Relaxed surfaces of YbAlB4 (Pbam)

Miller indices refer to the conventional cell with roughly a = 5.9 Å, b = 11.5 Å, c = 3.5 Å. A slab's termination, or an adsorbate's site, needn't be the most stable one. Unless it was free, the lattice is the bulk crystal's, which may come from another functional.

A (211) slab (20 Al, 80 B and 20 Yb atoms), relaxed in PBEsol:
120
Lattice="9.0808 0 0 2.6148 11.672 0 0 0 25.175" pbc="T T F"
B 3.753 5.701 7.843
B 8.108 5.848 7.789
Al 5.953 6.332 7.833
B 7.929 7.429 7.811
B 7.254 11.615 7.83
Al 2.439 0.411 7.921
Yb 6.979 1.163 7.937
B 4.414 1.512 7.876
Yb 10.519 6.931 7.87
B 2.729 11.656 7.89
B 3.355 8.814 8.09
B 8.944 3.061 8.177
Al 10.514 9.914 8.217
Yb 2.462 3.417 8.345
B 0.523 1.552 8.429
B 4.052 7.343 8.354
Yb 5.998 9.258 8.365
B 9.182 4.697 8.535
B 3.68 10.403 8.518
Al 7.019 4.032 8.552
B 4.736 4.548 8.59
B 8.608 8.74 8.609
B 8.285 10.53 8.612
B 5.059 2.842 8.692
B 1.774 1.195 9.903
B 10.221 5.217 9.876
B 5.596 5.404 9.907
B 5.298 7.123 9.862
B 4.675 11.072 9.881
B 9.256 11.221 9.939
Al 3.321 5.921 9.997
B 9.808 8.396 10.046
Al 8.927 0.019 10.107
B 6.274 2.605 10.168
Yb 7.907 6.537 10.213
Yb 4.362 0.728 10.273
B 10.501 6.914 10.584
Yb 3.371 8.815 10.616
Al 7.878 9.469 10.636
B 6.977 1.111 10.68
Yb 8.899 2.948 10.665
B 10.143 9.959 10.74
Al 4.394 3.612 10.795
B 2.107 4.115 10.836
B 6.589 4.293 10.82
B 2.452 2.396 10.937
B 5.988 8.301 10.89
B 5.694 10.139 10.887
B 2.647 6.704 12.018
B 8.203 0.781 12.078
B 7.607 4.767 12.14
B 2.974 4.979 12.084
B 11.109 10.617 12.064
Al 9.786 5.472 12.164
B 6.642 10.792 12.192
Yb 5.271 6.127 12.344
B 7.197 7.971 12.271
Al 8.922 11.277 12.304
Yb 1.721 0.281 12.398
B 3.665 2.186 12.355
Yb 6.283 2.526 12.831
B 7.888 6.467 12.82
Yb 9.833 8.371 12.777
B 4.356 0.682 12.904
Al 5.246 9.047 12.871
Al 1.767 3.18 13.011
B 3.947 3.885 13.035
B 7.526 9.533 12.983
B 8.579 3.674 13.091
B 3.35 7.872 13.097
B 3.059 9.707 13.111
B 8.906 1.948 13.157
B 9.101 6.256 14.238
B 5.565 0.351 14.285
B 9.446 4.538 14.339
B 8.474 10.185 14.288
B 4.965 4.36 14.355
Al 7.159 5.041 14.38
B 4.025 10.366 14.435
Yb 2.654 5.704 14.51
B 4.576 7.541 14.495
Al 6.29 10.855 14.539
B 1.052 1.739 14.591
Yb 10.797 11.509 14.559
Yb 7.192 7.924 14.902
Yb 3.646 2.115 14.962
B 5.279 6.047 15.007
B 1.745 0.256 15.129
Al 2.626 8.634 15.068
Al 8.232 2.731 15.178
B 4.912 9.104 15.236
B 6.256 1.529 15.313
B 5.957 3.249 15.268
B 1.333 3.435 15.299
B 9.779 7.458 15.272
B 9.493 9.252 15.294
B 6.495 5.81 16.483
B 2.372 3.955 16.64
B 6.818 4.104 16.585
Al 4.535 4.621 16.623
B 5.883 9.795 16.563
B 5.56 11.585 16.566
B 1.95 7.1 16.746
B 10.488 9.922 16.657
B 7.501 1.309 16.821
Yb 9.092 5.235 16.83
Yb 8.17 11.067 16.81
B 2.61 5.592 16.998
Al 3.654 10.41 16.958
B 10.813 11.511 17.085
Yb 4.574 7.489 17.239
Yb 1.034 1.721 17.305
Al 5.6 2.32 17.342
B 7.8 2.952 17.332
B 7.14 7.14 17.299
Al 9.114 8.241 17.254
B 2.358 8.668 17.285
B 6.914 8.709 17.345
B 3.624 1.224 17.364
B 3.445 2.804 17.386

A (041) slab (20 Al, 80 B and 20 Yb atoms), relaxed in PBEsol:
120
Lattice="5.9136 0 0 0 17.9209 0 0 0 25.1418" pbc="T T F"
B 0.036 3.756 7.816
B 4.357 3.756 7.807
B 2.921 12.716 7.816
B 4.513 12.717 7.807
Al 5.156 1.638 7.895
Yb 5.17 6.243 7.891
B 3.631 8.237 7.881
Al 3.714 10.599 7.895
Yb 3.701 15.204 7.891
B 5.24 17.198 7.881
B 0.768 8.427 8.124
B 2.189 17.387 8.124
Al 2.148 6.684 8.239
Al 0.809 15.645 8.239
Yb 2.199 2.127 8.357
B 5.116 8.876 8.388
Yb 0.758 11.087 8.357
B 3.754 17.836 8.388
B 0.68 0.037 8.544
B 2.277 8.998 8.544
B 1.275 4.606 8.612
B 3.104 4.572 8.597
B 5.766 13.532 8.597
B 1.682 13.567 8.612
B 4.218 1.093 9.846
B 4.653 10.053 9.846
B 0.144 1.129 9.892
B 3.637 5.649 9.912
B 2.813 10.089 9.892
B 5.234 14.61 9.912
B 0.787 5.77 10.064
Al 3.766 7.983 10.084
B 2.17 14.73 10.064
Al 5.104 16.944 10.084
Yb 5.165 3.587 10.229
Yb 3.705 12.547 10.229
Al 2.133 4.018 10.633
B 5.136 6.218 10.614
Yb 0.765 8.431 10.626
Al 0.824 12.978 10.633
B 3.735 15.179 10.614
Yb 2.192 17.391 10.626
B 2.277 6.337 10.743
B 0.68 15.298 10.743
B 1.232 1.985 10.912
B 3.113 1.953 10.855
B 1.725 10.946 10.912
B 5.757 10.914 10.855
B 4.685 7.375 12.017
B 4.186 16.335 12.017
B 2.794 7.402 12.059
B 0.162 16.363 12.059
B 3.632 3 12.156
B 5.238 11.96 12.156
B 0.787 3.127 12.295
Al 3.786 5.333 12.271
B 2.169 12.088 12.295
Al 5.085 14.293 12.271
Yb 5.148 0.913 12.358
Yb 3.722 9.873 12.358
B 5.126 3.565 12.847
Yb 0.766 5.78 12.784
B 3.744 12.526 12.847
Yb 2.191 14.74 12.784
Al 2.128 1.36 12.871
Al 0.829 10.32 12.871
B 2.281 3.693 12.986
B 0.675 12.653 12.986
B 1.728 8.278 13.125
B 5.751 8.251 13.083
B 1.229 17.239 13.125
B 3.119 17.211 13.083
B 4.682 4.707 14.229
B 4.189 13.667 14.229
B 2.801 4.739 14.287
B 0.156 13.7 14.287
B 3.636 0.355 14.399
B 5.234 9.315 14.399
B 0.778 0.474 14.528
Al 3.78 2.675 14.509
Yb 3.722 7.222 14.516
B 2.179 9.434 14.528
Al 5.09 11.635 14.509
Yb 5.148 16.182 14.516
Yb 0.749 3.106 14.913
Yb 2.208 12.066 14.913
B 5.127 0.922 15.077
Al 0.81 7.67 15.058
B 3.744 9.883 15.077
Al 2.147 16.63 15.058
B 2.277 1.043 15.23
B 5.77 5.563 15.25
B 0.68 10.004 15.23
B 3.1 14.524 15.25
B 1.696 5.6 15.296
B 1.261 14.56 15.296
B 2.809 2.121 16.545
B 4.639 2.086 16.53
B 4.231 11.047 16.53
B 0.148 11.081 16.545
B 5.234 6.655 16.598
B 3.637 15.616 16.598
Yb 3.715 4.566 16.784
B 2.16 6.777 16.754
Yb 5.156 13.526 16.784
B 0.797 15.738 16.754
Al 3.766 0.008 16.903
Al 5.104 8.968 16.903
B 3.724 7.226 17.018
B 5.146 16.186 17.018
Al 0.757 5.054 17.246
Al 2.2 14.014 17.246
Yb 0.744 0.449 17.251
B 1.556 2.936 17.335
B 5.878 2.937 17.326
B 0.674 7.415 17.261
Yb 2.213 9.409 17.251
B 1.401 11.897 17.335
B 2.993 11.897 17.326
B 2.283 16.376 17.261

A (131) slab (20 Al, 80 B and 20 Yb atoms), relaxed in PBEsol:
120
Lattice="6.8442 0 0 -1.6402 14.5248 0 0 0 26.8492" pbc="T T F"
Al 5.189 11.106 7.659
B 3.63 9.646 8.072
B 0.912 13.454 8.096
B 1.391 5.581 8.298
Yb 3.558 7.045 8.276
B 2.647 4.604 8.39
B -0.633 7.704 8.426
Al 0.742 3.476 8.483
B 5.234 9.056 8.547
Yb 1.086 9.747 8.47
B 5.963 1.913 8.589
B 1.958 12.371 8.656
B 3.235 11.251 8.757
Yb 4.205 13.871 8.816
B 1.67 0.008 8.907
B 0.921 7.143 8.908
Al 6.096 5.611 8.987
Yb 3.325 2.024 9.053
B 0.698 1.377 9.214
B 5.431 3.402 9.216
B 4.112 4.553 9.21
Al -0.168 12.291 9.622
B 1.616 13.904 9.61
B -1.117 10.224 9.795
B 4.55 11.51 9.913
B 1.907 7.841 10.224
Al 3.538 9.348 10.175
B -0.284 3.81 10.535
B 1.04 2.666 10.583
B 4.469 5.819 10.568
B 4.167 0.11 10.817
Al 5.865 1.622 10.794
Yb 1.875 5.205 10.75
Yb -0.664 7.906 10.946
B 0.196 10.471 10.935
B 3.534 7.213 10.956
B 1.524 9.413 11.15
Yb 2.405 11.99 11.245
B 5.028 12.679 11.156
B 6.099 5.302 11.328
Al 4.395 3.769 11.408
Yb 1.506 0.195 11.484
B 3.684 1.58 11.639
B 2.385 2.738 11.621
B 4.118 14.079 11.59
B -0.187 12.045 11.841
Al 5.004 10.521 12.009
B 3.996 8.381 12.189
B 2.823 9.662 12.304
Al 1.83 7.548 12.467
B 0.187 6.032 12.617
B 6.126 0.818 12.9
B 4.828 1.988 12.879
B 2.759 4 12.925
Yb 0.151 3.359 13.04
B 0.734 12.771 13.142
Al 2.456 14.304 13.096
B 1.812 5.395 13.34
Yb 4.45 6.075 13.267
B 5.304 8.647 13.319
B -0.195 7.588 13.53
B 3.297 10.84 13.509
Yb 0.66 10.16 13.582
B 4.376 3.464 13.707
Al 2.653 1.931 13.753
Yb 4.959 12.876 13.809
B 0.624 0.892 13.949
B 2.351 12.235 13.924
B 0.282 14.247 13.97
B 4.922 10.203 14.232
Al 3.279 8.687 14.382
B 2.286 6.573 14.545
B 1.114 7.854 14.661
Al 0.106 5.714 14.84
B 5.296 4.19 15.008
B 3.066 0.13 15.21
B 2.724 13.497 15.228
B 0.992 2.156 15.259
Yb 5.243 1.515 15.365
Al 0.715 12.466 15.441
B -0.989 10.933 15.521
Yb 2.704 4.246 15.604
B 0.082 3.556 15.693
B 3.586 6.822 15.699
B 4.913 5.764 15.914
Yb 5.774 8.329 15.903
B 1.576 9.022 15.893
B 2.583 1.6 16.032
Al 0.885 0.088 16.055
Yb 3.235 11.03 16.099
B 0.641 10.416 16.281
B 5.393 12.425 16.315
B 4.069 13.569 16.266
B 3.203 8.394 16.625
Al 1.571 6.887 16.674
B 0.559 4.725 16.936
B -0.617 6.011 17.054
B 3.494 2.331 17.239
Al 5.278 3.944 17.227
B 6.052 0.333 17.635
B 0.998 11.682 17.639
B -0.322 12.833 17.633
Yb 1.785 14.211 17.796
B 5.08 1.703 17.943
B 4.189 9.092 17.941
Al -0.986 10.624 17.862
Yb 0.905 2.364 18.033
B 1.874 4.984 18.092
B 3.152 3.865 18.193
B -0.124 7.179 18.302
B -0.853 14.322 18.26
Yb 4.024 6.488 18.379
B 5.742 8.532 18.423
Al 4.368 12.759 18.366
B 2.463 11.631 18.459
Yb 1.551 9.19 18.573
B 3.719 10.654 18.551
B 4.198 2.781 18.753
B 1.479 6.589 18.778
Al -0.079 5.129 19.19

A (201) slab (20 Al, 80 B and 20 Yb atoms), relaxed in PBEsol:
120
Lattice="9.0808 0 0 0 11.4543 0 0 0 26.0819" pbc="T T F"
B 1.745 2.056 7.844
B 6.285 3.671 7.844
Yb 4.322 1.736 7.973
Yb 8.862 3.991 7.973
B 2.014 0.512 8.105
B 6.556 0.56 8.143
Al 8.877 0.991 8.093
Al 4.336 4.736 8.093
B 2.016 5.168 8.143
B 6.554 5.216 8.105
B 6.933 2.196 8.36
B 2.392 3.532 8.36
Al 0.742 6.8 8.809
Al 5.282 10.381 8.809
B 2.693 7.912 8.883
B 7.233 9.269 8.883
B 2.985 6.267 9.005
B 7.525 10.914 9.005
B 7.588 6.118 9.086
Yb 5.321 7.435 9.062
Yb 0.781 9.746 9.062
B 3.048 11.063 9.086
B 7.933 7.875 9.423
B 3.392 9.306 9.423
B 8.212 2.141 9.892
B 3.672 3.586 9.892
B 8.509 0.377 10.215
B 3.969 5.35 10.215
B 4.014 0.535 10.254
Al 6.302 1.022 10.32
Yb 1.728 1.76 10.349
Yb 6.268 3.967 10.349
Al 1.762 4.706 10.32
B 8.554 5.193 10.254
B 4.353 2.205 10.678
B 8.893 3.523 10.678
B 0.061 7.942 10.894
B 4.601 9.24 10.894
B 0.377 6.276 11.275
Al 7.187 6.777 11.26
Al 2.647 10.404 11.26
B 4.918 10.906 11.275
B 5.001 6.075 11.374
Yb 2.691 7.432 11.358
Yb 7.232 9.749 11.358
B 0.461 11.107 11.374
B 5.291 7.886 11.71
B 0.75 9.295 11.71
B 5.576 2.148 12.118
B 1.036 3.579 12.118
B 5.876 0.347 12.445
B 1.336 5.38 12.445
B 1.405 0.544 12.538
Yb 8.182 1.722 12.519
Yb 3.642 4.005 12.519
B 5.946 5.183 12.538
Al 3.684 1.044 12.559
Al 8.225 4.683 12.559
B 1.731 2.217 12.95
B 6.271 3.51 12.95
B 6.518 7.944 13.132
B 1.978 9.237 13.132
B 6.844 6.271 13.544
Al 4.565 6.771 13.523
Al 0.024 10.411 13.523
B 2.304 10.911 13.544
B 2.373 6.074 13.637
Yb 0.067 7.449 13.563
Yb 4.607 9.732 13.563
B 6.913 11.107 13.637
B 2.673 7.875 13.964
B 7.214 9.306 13.964
B 2.958 2.159 14.372
B 7.499 3.568 14.372
B 3.248 0.348 14.708
Yb 5.558 1.705 14.724
Yb 1.018 4.022 14.724
B 7.788 5.38 14.708
B 7.872 0.549 14.807
Al 1.062 1.05 14.822
Al 5.602 4.677 14.822
B 3.331 5.179 14.807
B 8.189 2.215 15.188
B 3.648 3.512 15.188
B 3.896 7.932 15.404
B 8.437 9.25 15.404
Yb 6.521 7.488 15.733
Yb 1.981 9.694 15.733
B 4.235 6.262 15.828
Al 1.947 6.749 15.762
Al 6.487 10.433 15.762
B 8.776 10.92 15.828
B 8.821 6.104 15.867
B 4.28 11.077 15.867
B 0.037 7.868 16.19
B 4.578 9.314 16.19
B 0.317 2.148 16.659
B 4.857 3.579 16.659
B 0.661 0.391 16.996
Yb 2.928 1.708 17.019
Yb 7.469 4.019 17.019
B 5.201 5.336 16.996
B 5.264 0.54 17.077
B 0.724 5.187 17.077
B 5.556 2.185 17.199
B 1.016 3.542 17.199
Al 7.507 1.073 17.273
Al 2.967 4.654 17.273
B 1.316 7.923 17.722
B 5.857 9.259 17.722
B 1.693 6.287 17.939
B 6.234 10.895 17.939
B 6.236 6.239 17.977
Al 8.453 6.719 17.989
Al 3.913 10.463 17.989
B 1.695 10.943 17.977
Yb 3.927 7.463 18.109
Yb 8.467 9.718 18.109
B 6.505 7.783 18.238
B 1.964 9.399 18.238

A (221) slab (20 Al, 80 B and 20 Yb atoms), relaxed in PBEsol with the first 48 atoms held:
120
Lattice="9.0808 0 0 -3.8511 12.3021 0 0 0 25.7117" pbc="T T F"
B 3.053 8.071 10.834
B -2.798 12.287 10.847
B 4.978 2.583 11.094
B 0.37 2.786 11.089
B -2.094 10.723 11.114
Al 7.162 3.261 11.251
B 0.026 4.489 11.326
Yb 3.661 0.243 11.37
Yb 2.663 3.874 11.543
B 2.446 11.929 11.587
Al 8.243 0.856 11.662
B 5.953 1.331 11.824
B 1.345 1.534 11.819
B 4.567 5.695 11.798
B 5.27 4.132 12.066
B -0.58 8.348 12.079
B 4.028 8.493 12.22
Yb -1.878 5.999 12.376
Al -2.764 8.952 12.424
B -0.872 10.145 12.418
B 0.73 5.455 12.584
Al 2.621 6.648 12.578
Yb 1.735 9.601 12.626
B 4.911 7.107 12.782
B 0.438 7.252 12.923
B 3.668 11.468 12.936
B 2.363 1.764 13.183
B 6.836 1.967 13.178
B 4.372 9.905 13.204
Al 4.547 2.442 13.34
B 6.492 3.671 13.415
Yb -2.805 11.726 13.459
Yb 0.048 3.055 13.632
B -0.169 11.111 13.676
Al 5.628 0.037 13.751
B 3.339 0.512 13.913
B 7.811 0.715 13.908
B 1.952 4.877 13.888
B 2.655 3.313 14.155
B 5.886 7.529 14.168
B 1.413 7.675 14.309
Yb 4.588 5.181 14.465
Al 3.702 8.134 14.513
B 5.594 9.327 14.507
B 7.196 4.636 14.674
Al 0.007 5.829 14.667
Yb -0.88 8.782 14.715
B 2.296 6.288 14.871
B 0.889 7.253 7.87
B 0.105 10.117 8.133
B 4.642 10.068 8.09
B 1.581 5.91 8.163
Yb 3.427 7.633 8.201
Al -1.152 8.259 8.25
Al 2.447 10.525 8.244
Yb -2.104 11.26 8.404
B 4.418 11.607 8.409
B 1.072 8.783 8.476
B 6.017 7.148 8.551
B 5.687 8.867 8.647
B 0.508 11.562 8.948
B 3.707 0.798 8.983
B 7.616 3.45 9.125
B 2.881 3.532 9.113
Al 0.685 4.086 9.127
Yb 6.306 1.102 9.221
B 2.686 5.221 9.203
Yb 5.312 4.69 9.339
B 8.903 0.471 9.454
Al 1.765 1.694 9.508
B -0.513 2.162 9.672
B 3.952 2.333 9.677
B -1.887 6.516 9.702
B -1.213 4.957 9.98
B 2.056 9.182 9.994
B -2.425 9.319 10.092
Yb 0.752 6.823 10.349
Al -0.152 9.751 10.336
B 1.765 10.94 10.34
B 3.377 6.236 10.495
Al 5.232 7.465 10.53
Yb 4.362 10.42 10.629
B -1.537 7.939 10.663
B 6.89 6.421 15.009
B 1.058 10.637 15.037
B -0.255 0.934 15.259
B 4.219 1.143 15.289
B 1.752 9.081 15.301
Al 1.935 1.613 15.39
B 3.893 2.837 15.536
Yb 3.66 10.919 15.466
Yb 6.493 2.231 15.709
B -2.809 10.301 15.734
Al -0.839 11.516 15.8
B -0.673 4.054 16.008
B -3.127 11.998 15.993
B 1.354 12.22 16.044
B 0.028 2.488 16.249
B 3.269 6.723 16.338
B -1.203 6.843 16.466
Yb 1.945 4.318 16.601
B 4.536 3.923 16.716
B 2.955 8.501 16.661
Al 6.517 5.053 16.777
Yb 5.556 7.938 16.825
B -0.271 5.486 16.862
Al 1.049 7.255 16.855
B 4.266 5.498 16.953
B -0.869 8.331 17.176
B -1.569 9.832 17.173
B 6.298 0.11 17.376
B 1.534 0.322 17.519
Al 8.367 0.829 17.479
B 1.222 1.977 17.465
B 3.654 9.634 17.721
Yb 1.033 10.148 17.677
Yb 3.849 1.429 17.865
Al 5.601 10.699 17.866
B 3.344 11.186 18.002
B -1.285 11.367 17.975

A (201) slab (20 Al, 80 B and 20 Yb atoms), relaxed in PBEsol:
120
Lattice="9.0808 0 0 0 11.4543 0 0 0 26.2321" pbc="T T F"
B 7.889 7.859 7.839
B 3.349 9.323 7.839
Yb 1.414 7.37 7.999
Yb 5.954 9.812 7.999
B 8.104 6.301 8.119
Al 5.953 6.803 8.058
Al 1.413 10.379 8.058
B 3.564 10.88 8.119
B 3.766 6.175 8.183
B 8.306 11.006 8.183
B 4.037 7.888 8.361
B 8.577 9.293 8.361
B 4.447 2.091 9.018
B 8.988 3.636 9.018
B 4.655 0.411 9.06
B 0.205 0.545 9.149
Yb 7.029 1.701 9.128
Yb 2.488 4.026 9.128
B 4.745 5.182 9.149
B 0.114 5.316 9.06
Al 2.497 1.061 9.201
Al 7.038 4.666 9.201
B 0.563 2.213 9.573
B 5.104 3.514 9.573
B 5.272 7.953 9.9
B 0.732 9.228 9.9
B 1.139 6.076 10.295
B 5.588 6.274 10.276
Al 3.32 6.794 10.27
Al 7.86 10.387 10.27
B 1.048 10.908 10.276
B 5.68 11.106 10.295
Yb 7.896 7.436 10.371
Yb 3.355 9.745 10.371
B 1.424 7.872 10.677
B 5.964 9.31 10.677
B 1.762 2.145 11.065
B 6.303 3.582 11.065
B 2.053 0.365 11.385
B 6.655 0.549 11.439
B 2.115 5.178 11.439
B 6.594 5.362 11.385
Al 8.944 1.05 11.483
Yb 4.373 1.713 11.483
Yb 8.914 4.014 11.483
Al 4.404 4.677 11.483
B 6.999 2.221 11.857
B 2.459 3.507 11.857
B 2.637 7.939 12.122
B 7.177 9.242 12.122
B 2.971 6.264 12.504
Al 0.694 6.769 12.493
Yb 5.266 7.447 12.54
Yb 0.725 9.734 12.54
Al 5.235 10.412 12.493
B 7.511 10.918 12.504
B 7.598 6.083 12.598
B 3.057 11.099 12.598
B 7.875 7.882 12.947
B 3.335 9.299 12.947
B 8.219 2.155 13.285
B 3.678 3.572 13.285
B 8.496 0.355 13.634
B 3.956 5.372 13.634
B 4.042 0.536 13.728
Al 6.318 1.042 13.739
Yb 1.747 1.72 13.692
Yb 6.287 4.007 13.692
Al 1.778 4.685 13.739
B 8.582 5.191 13.728
B 4.376 2.212 14.11
B 8.917 3.515 14.11
B 0.014 7.948 14.375
B 4.554 9.234 14.375
Al 7.149 6.777 14.749
Yb 2.64 7.44 14.749
Yb 7.18 9.741 14.749
Al 2.609 10.404 14.749
B 4.96 6.092 14.847
B 0.358 6.276 14.793
B 4.898 10.906 14.793
B 0.419 11.089 14.847
B 5.25 7.872 15.167
B 0.71 9.309 15.167
B 5.589 2.144 15.555
B 1.049 3.583 15.555
B 5.874 0.349 15.937
Yb 8.198 1.709 15.861
Yb 3.658 4.018 15.861
B 1.333 5.379 15.937
B 1.425 0.546 15.956
Al 3.693 1.067 15.962
Al 8.234 4.66 15.962
B 5.965 5.181 15.956
B 1.74 2.226 16.332
B 6.281 3.501 16.332
B 6.449 7.94 16.659
B 1.909 9.241 16.659
Al 4.516 6.788 17.031
Al 9.056 10.393 17.031
B 6.808 6.273 17.084
Yb 9.065 7.428 17.104
Yb 4.524 9.753 17.104
B 2.268 10.909 17.084
B 2.358 6.139 17.172
B 2.565 7.818 17.214
B 7.106 9.363 17.214
B 6.899 11.043 17.172
B 2.976 2.161 17.871
B 7.517 3.566 17.871
B 3.247 0.448 18.049
B 7.788 5.279 18.049
B 7.989 0.574 18.113
B 3.449 5.153 18.113
Al 1.06 1.076 18.174
Yb 5.599 1.643 18.233
Yb 1.059 4.084 18.233
Al 5.6 4.651 18.174
B 8.204 2.131 18.393
B 3.664 3.596 18.393

A (001) slab (12 Al, 48 B and 12 Yb atoms), relaxed in PBEsol with the first 24 atoms held:
72
Lattice="5.9136 0 0 0 11.4543 0 0 0 23.8541" pbc="T T F"
Al 3.787 1.045 11.066
Yb 0.766 1.722 11.066
Yb 3.723 4.005 11.066
Al 0.83 4.683 11.066
Al 5.084 6.772 11.066
Yb 2.191 7.449 11.066
Yb 5.147 9.732 11.066
Al 2.127 10.41 11.066
B 5.132 0.356 12.788
B 2.279 0.543 12.788
B 2.807 2.216 12.788
B 4.684 2.153 12.788
B 5.764 3.511 12.788
B 1.727 3.574 12.788
B 5.236 5.184 12.788
B 2.175 5.371 12.788
B 3.738 6.083 12.788
B 0.678 6.27 12.788
B 0.15 7.943 12.788
B 4.187 7.88 12.788
B 3.107 9.238 12.788
B 1.23 9.301 12.788
B 3.635 10.911 12.788
B 0.782 11.098 12.788
Al 3.783 1.038 7.616
Yb 0.777 1.715 7.619
Yb 3.734 4.012 7.619
Al 0.826 4.689 7.616
Al 5.088 6.765 7.616
Yb 2.18 7.442 7.619
Yb 5.137 9.739 7.619
Al 2.131 10.416 7.616
B 5.13 0.357 9.309
B 2.281 0.542 9.349
B 2.811 2.217 9.311
B 4.687 2.154 9.33
B 5.768 3.511 9.311
B 1.731 3.573 9.33
B 5.238 5.185 9.349
B 2.173 5.37 9.309
B 3.74 6.084 9.309
B 0.676 6.269 9.349
B 0.146 7.944 9.311
B 4.183 7.881 9.33
B 3.102 9.238 9.311
B 1.226 9.3 9.33
B 3.633 10.912 9.349
B 0.783 11.097 9.309
Al 3.77 1.036 14.489
Al 0.813 4.692 14.489
Al 5.1 6.763 14.489
Al 2.144 10.419 14.489
Yb 0.763 1.723 14.631
Yb 3.72 4.004 14.631
Yb 2.194 7.45 14.631
Yb 5.151 9.731 14.631
B 5.124 0.374 16.108
B 4.66 2.137 16.136
B 2.813 2.207 16.122
B 5.77 3.521 16.122
B 1.704 3.59 16.136
B 2.167 5.353 16.108
B 3.746 6.101 16.108
B 0.144 7.934 16.122
B 4.21 7.864 16.136
B 3.101 9.248 16.122
B 1.253 9.317 16.136
B 0.79 11.08 16.108
B 2.291 0.539 16.166
B 5.247 5.188 16.166
B 0.666 6.266 16.166
B 3.623 10.915 16.166

A (011) slab (16 Al, 64 B and 16 Yb atoms), relaxed in PBEsol with the first 34 atoms held:
96
Lattice="5.9136 0 0 0 11.9613 0 0 0 28.2938" pbc="T T F"
B 1.727 0.941 12.106
B 5.764 0.881 12.087
Yb 5.147 7.335 12.23
Al 2.127 7.983 12.425
B 5.236 2.483 12.569
B 2.175 2.662 12.623
B 3.738 3.344 12.828
B 0.678 3.523 12.882
Al 3.787 9.984 13.027
Yb 0.766 10.633 13.222
B 4.187 5.065 13.346
B 0.15 5.125 13.364
B 3.107 6.365 13.737
B 1.23 6.425 13.755
Yb 3.723 0.858 13.88
Al 0.83 1.506 14.075
B 3.635 7.967 14.219
B 0.782 8.146 14.273
B 5.132 8.828 14.478
B 2.279 9.007 14.532
Al 5.084 3.507 14.676
Yb 2.191 4.156 14.872
B 4.684 10.549 14.996
B 2.807 10.609 15.014
B 5.764 11.85 15.387
B 1.727 11.91 15.405
Yb 5.147 6.342 15.529
Al 2.127 6.991 15.724
B 5.236 1.49 15.869
B 2.175 1.67 15.923
B 3.738 2.351 16.128
B 0.678 2.531 16.182
Al 3.787 8.991 16.326
Yb 0.766 9.64 16.521
B 3.768 11.426 7.564
B 0.824 10.26 7.828
B 5.282 10.961 7.915
B 2.202 11.081 7.855
Al 5.155 5.3 8.093
Yb 2.201 6.018 8.269
B 2.87 0.647 8.478
B 4.693 0.608 8.456
B 1.705 1.912 8.833
B 5.82 1.855 8.845
Yb 5.144 8.343 8.856
Al 2.072 8.971 9.105
B 5.244 3.435 9.292
B 2.185 3.62 9.328
B 3.746 4.3 9.518
B 0.689 4.479 9.568
Al 3.789 10.942 9.817
Yb 0.788 11.664 9.95
B 4.203 6.046 10.011
B 0.145 6.111 10.037
B 1.22 7.412 10.415
B 3.118 7.355 10.373
Yb 3.722 1.883 10.55
Al 0.834 2.518 10.769
B 3.636 8.948 10.897
B 0.783 9.132 10.97
B 5.137 9.805 11.178
B 2.274 9.984 11.25
Al 5.087 4.504 11.364
Yb 2.191 5.157 11.567
B 4.691 11.545 11.715
B 2.803 11.599 11.726
B 4.189 4.076 16.648
B 0.152 4.133 16.675
B 3.109 5.376 17.047
B 1.23 5.434 17.059
Yb 3.725 11.823 17.172
Al 0.824 0.512 17.379
B 3.634 6.98 17.534
B 0.786 7.143 17.639
B 5.131 7.831 17.825
B 2.279 8.027 17.839
Al 5.088 2.502 17.977
Yb 2.204 3.1 18.093
B 2.797 9.627 18.348
B 4.686 9.577 18.317
B 1.712 10.939 18.733
B 5.763 10.882 18.697
Yb 5.144 5.315 18.915
Al 2.144 5.947 19.061
B 5.228 0.545 19.183
B 2.175 0.72 19.225
B 3.736 1.392 19.42
B 0.686 1.583 19.466
Al 3.759 8.015 19.616
Yb 0.772 8.715 19.842
B 4.248 3.094 19.921
B 0.111 3.162 19.911
B 1.369 4.221 20.238
B 2.954 4.068 20.268
Yb 3.711 10.95 20.467
Al 0.761 11.692 20.658
